Relaxed crystal structures

WMo3Te8 (P63/mmc), relaxed in r2SCAN+rVV10:
{"group": "P6_3/mmc", "cell": {"a": 7.085, "c": 14.187}, "sites": [["Mo", "6h", 0.167, 0.334, 0.25], ["W", "2d", "2/3", "1/3", 0.25], ["Te", "12k", 0.1665, 0.333, 0.6235], ["Te", "4f", "2/3", "1/3", 0.6233]]}

KScTe2 (R-3m), relaxed in r2SCAN+rVV10:
{"group": "R-3m", "cell": {"a": 4.278, "c": 24.19}, "sites": [["K", "3a", 0, 0, 0], ["Sc", "3b", 0, 0, 0.5], ["Te", "6c", 0, 0, 0.2336]]}

RbCuTe (P63/mmc), relaxed in r2SCAN+rVV10:
{"group": "P6_3/mmc", "cell": {"a": 4.444, "c": 10.591}, "sites": [["Rb", "2a", 0, 0, 0], ["Cu", "2c", "1/3", "2/3", 0.25], ["Te", "2d", "2/3", "1/3", 0.25]]}

NaCuTe (P63/mmc), relaxed in r2SCAN+rVV10:
{"group": "P6_3/mmc", "cell": {"a": 4.374, "c": 8.42}, "sites": [["Na", "2a", 0, 0, 0], ["Cu", "2c", "1/3", "2/3", 0.25], ["Te", "2d", "2/3", "1/3", 0.25]]}

KNbTe2 (P63/mmc), relaxed in r2SCAN+rVV10:
{"group": "P6_3/mmc", "cell": {"a": 3.858, "c": 17.324}, "sites": [["K", "2a", 0, 0, 0], ["Nb", "2d", "2/3", "1/3", 0.25], ["Te", "4f", "1/3", "2/3", 0.1496]]}

K2NiTe2 (Immm), relaxed in r2SCAN+rVV10:
{"group": "Immm", "cell": {"a": 10.192, "b": 7.837, "c": 3.821}, "sites": [["Ni", "2a", 0, 0, 0], ["K", "4f", 0.1987, 0.5, 0], ["Te", "4h", 0, 0.2124, 0.5]]}
